Relaxed surfaces of LaCo2B2 (I4/mmm)

Miller indices refer to the conventional cell with roughly a = 3.6 Å, c = 10.2 Å. A slab's termination, or an adsorbate's site, needn't be the most stable one. Unless it was free, the lattice is the bulk crystal's, which may come from another functional.

A (001) slab (8 B, 8 Co and 4 La atoms), relaxed in r2SCAN:
20
Lattice="5.0634 0 0 0 5.0634 0 0 0 25.9302" pbc="T T F"
La 0 0 8.163
B 2.532 0 9.57
B 0 2.532 9.57
Co 1.282 1.282 10.387
Co 3.781 1.282 10.387
Co 1.282 3.781 10.387
Co 3.781 3.781 10.387
B 0 0 11.209
B 2.532 2.532 11.275
La 2.532 0 12.965
La 0 2.532 12.965
B 0 0 14.656
B 2.532 2.532 14.721
Co 1.249 1.249 15.543
Co 3.814 1.249 15.543
Co 1.249 3.814 15.543
Co 3.814 3.814 15.543
B 2.532 0 16.36
B 0 2.532 16.36
La 2.532 2.532 17.767

A (001) slab with H2O added as an adsorbate (16 B, 16 Co, 2 H, 8 La and 1 O atoms), relaxed in r2SCAN with the first 22 atoms held:
43
Lattice="5.0634 5.0634 0 -5.0634 5.0634 0 0 0 25.9302" pbc="T T F"
La 0 0 6.913
La 0 5.063 6.913
B 0 2.532 8.32
B -2.532 5.063 8.32
B 2.532 5.063 8.32
B 0 7.595 8.32
Co -1.282 1.282 9.137
Co 1.282 1.282 9.137
Co -3.781 3.781 9.137
Co -1.282 3.781 9.137
Co 1.282 3.781 9.137
Co 3.781 3.781 9.137
Co -1.282 6.346 9.137
Co 1.282 6.346 9.137
B 0 0 9.959
B -2.532 2.532 10.025
B 2.532 2.532 10.025
B 0 5.063 9.959
La 0 2.532 11.715
La -2.532 5.063 11.715
La 2.532 5.063 11.715
La 0 7.595 11.715
B 0 0 13.416
B 0 5.063 13.395
B -2.532 2.532 13.466
B 2.532 2.532 13.466
Co -1.244 1.255 14.302
Co 1.244 1.255 14.302
Co -1.247 3.811 14.289
Co 1.247 3.811 14.289
Co -1.247 6.316 14.289
Co 1.247 6.316 14.289
Co -1.244 8.872 14.302
Co 1.244 8.872 14.302
B -2.533 5.063 15.071
B 2.533 5.063 15.071
B 0 2.546 15.169
B 0 7.581 15.169
La -2.532 2.532 16.515
La 2.532 2.532 16.515
H 0 4.326 16.881
H 0 5.801 16.881
O 0 5.063 17.534

A (001) slab with H2O added as an adsorbate (16 B, 16 Co, 2 H, 8 La and 1 O atoms), relaxed in r2SCAN with the first 22 atoms held:
43
Lattice="5.0634 5.0634 0 -5.0634 5.0634 0 0 0 25.9302" pbc="T T F"
La 0 0 6.913
La 0 5.063 6.913
B 0 2.532 8.32
B -2.532 5.063 8.32
B 2.532 5.063 8.32
B 0 7.595 8.32
Co -1.282 1.282 9.137
Co 1.282 1.282 9.137
Co -3.781 3.781 9.137
Co -1.282 3.781 9.137
Co 1.282 3.781 9.137
Co 3.781 3.781 9.137
Co -1.282 6.346 9.137
Co 1.282 6.346 9.137
B 0 0 9.959
B -2.532 2.532 10.025
B 2.532 2.532 10.025
B 0 5.063 9.959
La 0 2.532 11.715
La -2.532 5.063 11.715
La 2.532 5.063 11.715
La 0 7.595 11.715
B 0 0.02 13.395
B 0 5.048 13.411
B -2.512 2.53 13.471
B 2.513 2.53 13.471
Co -1.248 1.252 14.308
Co 1.248 1.253 14.309
Co -3.808 3.82 14.268
Co -1.25 3.812 14.315
Co 1.25 3.812 14.315
Co 3.808 3.82 14.267
Co -1.257 6.307 14.274
Co 1.257 6.307 14.274
B 0 7.59 15
B 0 2.529 15.149
B -2.535 5.073 15.127
B 2.536 5.073 15.127
La -2.466 7.644 16.553
La 2.465 7.644 16.553
H -0.015 9.181 16.666
O 0.008 8.977 17.641
H 0.005 9.848 18.063

A (001) slab with NH3 added as an adsorbate (16 B, 16 Co, 3 H, 8 La and 1 N atoms), relaxed in r2SCAN with the first 22 atoms held:
44
Lattice="5.0634 5.0634 0 -5.0634 5.0634 0 0 0 25.9302" pbc="T T F"
La 0 0 6.913
La 0 5.063 6.913
B 0 2.532 8.32
B -2.532 5.063 8.32
B 2.532 5.063 8.32
B 0 7.595 8.32
Co -1.282 1.282 9.137
Co 1.282 1.282 9.137
Co -3.781 3.781 9.137
Co -1.282 3.781 9.137
Co 1.282 3.781 9.137
Co 3.781 3.781 9.137
Co -1.282 6.346 9.137
Co 1.282 6.346 9.137
B 0 0 9.959
B -2.532 2.532 10.025
B 2.532 2.532 10.025
B 0 5.063 9.959
La 0 2.532 11.715
La -2.532 5.063 11.715
La 2.532 5.063 11.715
La 0 7.595 11.715
B 0 0 13.402
B 0.001 5.063 13.403
B -2.532 2.531 13.485
B 2.531 2.532 13.477
Co -1.249 1.249 14.295
Co 1.248 1.248 14.281
Co -3.814 3.814 14.294
Co -1.249 3.814 14.294
Co 1.249 3.815 14.283
Co 3.815 3.815 14.282
Co -1.248 6.311 14.281
Co 1.249 6.312 14.295
B 0.01 2.531 15.1
B -2.532 5.073 15.099
B 2.532 5.054 15.102
B -0.009 7.595 15.101
La -2.533 2.534 16.529
La -2.528 7.596 16.588
N 2.621 2.622 19.384
H -1.506 7.9 19.723
H 2.006 3.333 19.776
H -2.708 6.804 19.82

A (001) slab with NH3 added as an adsorbate (16 B, 16 Co, 3 H, 8 La and 1 N atoms), relaxed in r2SCAN with the first 22 atoms held:
44
Lattice="5.0634 5.0634 0 -5.0634 5.0634 0 0 0 25.9302" pbc="T T F"
La 0 0 6.913
La 0 5.063 6.913
B 0 2.532 8.32
B -2.532 5.063 8.32
B 2.532 5.063 8.32
B 0 7.595 8.32
Co -1.282 1.282 9.137
Co 1.282 1.282 9.137
Co -3.781 3.781 9.137
Co -1.282 3.781 9.137
Co 1.282 3.781 9.137
Co 3.781 3.781 9.137
Co -1.282 6.346 9.137
Co 1.282 6.346 9.137
B 0 0 9.959
B -2.532 2.532 10.025
B 2.532 2.532 10.025
B 0 5.063 9.959
La 0 2.532 11.715
La -2.532 5.063 11.715
La 2.532 5.063 11.715
La 0 7.595 11.715
B 0.002 5.066 13.394
B 5.061 5.062 13.404
B 2.531 2.533 13.473
B 2.524 7.59 13.469
Co 1.248 1.249 14.284
Co -1.253 3.812 14.268
Co 1.249 3.816 14.291
Co 3.812 3.813 14.297
Co -1.249 6.314 14.291
Co 1.246 6.31 14.284
Co 3.81 6.311 14.288
Co 1.246 8.875 14.288
B -0.004 2.533 15.085
B -2.532 5.06 15.084
B 2.526 5.076 15.115
B 0.013 7.591 15.114
La -2.507 7.617 16.507
La -2.489 2.577 16.585
H -0.453 4.605 17.351
N -0.864 4.176 18.187
H -0.096 3.778 18.724
H -1.237 4.931 18.758
